Relaxed structures from a DFT study of the aqueous cleavage of the Y-O bond of Y(OH)F(H2O)-OY(OH)2(H2O) (a cluster model of Y2O3) by F⁻; 3 further explicit waters

They can include metastable forms and fragments. Learned potentials proposed many of the starting structures.

The reactants' complex (2 F, 13 H, 9 O and 2 Y atoms, charge -1, singlet), relaxed in B3LYP-D4 in a continuum of water:
26
pbc="F F F"
O 0.954 -3.847 1.125
Y 0.361 -1.854 0.507
O -0.913 -0.691 1.887
O 2.203 -0.976 1.833
O 1.328 -0.401 -0.98
Y 1.271 1.763 -0.513
O -0.361 2.314 -2.181
O 2.378 1.569 1.376
F 2.59 3.039 -1.555
F -2.549 1.857 -1.044
O -1.211 -2.416 -0.917
O -0.703 1.669 0.763
O -3.279 -0.699 -1.346
H 1.761 -4.103 1.591
H -1.852 -0.913 1.956
H 2.323 0.031 1.719
H -0.345 3.169 -2.635
H -1.303 2.177 -1.825
H 1.215 -0.652 -1.908
H 3.256 1.943 1.528
H -1.499 1.748 0.163
H -1.496 -3.306 -1.159
H 2.14 -1.135 2.786
H -0.812 0.78 1.243
H -2.96 0.228 -1.229
H -2.498 -1.293 -1.186

The products' complex (2 F, 13 H, 9 O and 2 Y atoms, charge -1, singlet), relaxed in B3LYP-D4 in a continuum of water:
26
pbc="F F F"
O -2.766 0.468 -0.051
Y -1.016 0.999 1.233
O 1.297 1.261 1.901
O -1.861 2.024 2.933
O -0.714 -1.163 1.73
Y 1.987 -1.229 -1.074
O 0.508 0.321 -2.126
O -0.052 -2.235 -0.496
F 2.906 -2.713 0.142
F 2.949 -1.699 -2.884
O -0.247 2.183 -0.498
O 2.847 0.488 -0.011
O -1.933 -0.952 -2.046
H -3.542 0.061 0.361
H 1.557 0.79 2.706
H -0.777 -1.953 -1.102
H -2.65 -1.195 -2.647
H -0.356 -0.109 -2.321
H -0.064 -1.396 2.408
H -0.327 -1.859 0.427
H 1.952 0.958 1.173
H 0.251 1.098 -1.508
H -1.871 2.971 3.123
H 3.778 0.487 0.251
H -2.343 -0.398 -1.289
H 0.489 2.789 -0.336

An intermediate (2 F, 13 H, 9 O and 2 Y atoms, charge -1, singlet), relaxed in B3LYP-D4 in a continuum of water:
26
pbc="F F F"
O -1.286 -0.512 2.003
Y -0.939 1.397 0.939
O -1.577 3.347 1.642
O 0.987 1.488 2.419
O 0.653 1.171 -0.632
Y 1.925 -0.762 -0.681
O 2.51 -0.307 1.412
O 0.689 -1.039 -2.779
F 3.497 0.189 -1.774
F 2.775 -2.72 -0.921
O -2.48 1.012 -0.622
O -0.065 -1.908 0.135
O -1.834 -1.152 -1.879
H -0.936 -0.634 2.896
H -1.48 3.713 2.531
H 1.649 0.777 2.075
H -2.161 -0.297 -1.417
H 1.475 2.325 2.434
H 2.831 -0.964 2.043
H 0.898 -1.818 -3.316
H -0.755 -1.851 -0.563
H -3.427 1.107 -0.452
H -0.286 -1.091 -2.588
H -0.498 -1.455 0.928
H -2.596 -1.544 -2.328
H 0.433 1.528 -1.504

An intermediate (2 F, 13 H, 9 O and 2 Y atoms, charge -1, singlet), relaxed in B3LYP-D4 in a continuum of water:
26
pbc="F F F"
O 0.1 0.771 2.012
Y -1.706 -0.325 1.235
O -3.199 0.493 2.503
O -1.93 -2.425 1.771
O 0.187 -1.169 -0.245
Y 1.452 0.338 -1.837
O 0.826 1.946 -0.17
O 3.21 0.016 -0.527
F 1.621 -1.365 -3.095
F 2.211 1.788 -3.182
O -2.482 0.256 -0.759
O -0.783 0.755 -2.57
O 2.05 -1.067 1.61
H 0.016 1.347 2.785
H -3.878 0.845 3.086
H 2.598 -0.643 0.883
H 0.891 -1.369 0.446
H 0.552 1.548 0.731
H -0.044 -2.016 -0.659
H 3.993 -0.471 -0.819
H -1.067 0.332 -3.394
H 0.119 2.561 -0.414
H -1.353 -3.106 1.399
H -1.52 0.558 -1.865
H 1.449 -0.342 1.925
H -3.312 0.745 -0.85

A reactant or product on its own (1 F, 7 H, 6 O and 2 Y atoms, singlet), relaxed in B3LYP-D4 in a continuum of water:
16
pbc="F F F"
O 0.998 -3.219 0.296
Y 0.105 -1.608 -0.771
O -1.056 -2.201 -2.45
O 1.674 0.009 -1.302
O -1.166 -0.348 0.561
Y -0.791 1.825 0.968
O 1.219 2.051 0.122
O -0.811 2.196 3.07
F -2.149 3.045 -0.077
H 1.009 -4.166 0.102
H -1.15 -3.06 -2.882
H 1.545 0.882 -0.743
H 1.807 0.273 -2.225
H 1.986 2.335 0.639
H -1.369 2.773 3.607
H -1.85 -0.788 1.087

A reactant or product on its own (2 F, 3 H, 2 O and 1 Y atoms, singlet), relaxed in B3LYP-D4 in a continuum of water:
8
pbc="F F F"
O -0.575 -0.043 -2.039
Y 0.63 -0.056 -0.29
O -0.759 -0.355 1.594
F 1.783 1.68 -0.163
F 1.917 -1.695 -0.447
H -0.769 0.693 -2.635
H -1.72 -0.23 1.52
H -0.507 0.007 2.46
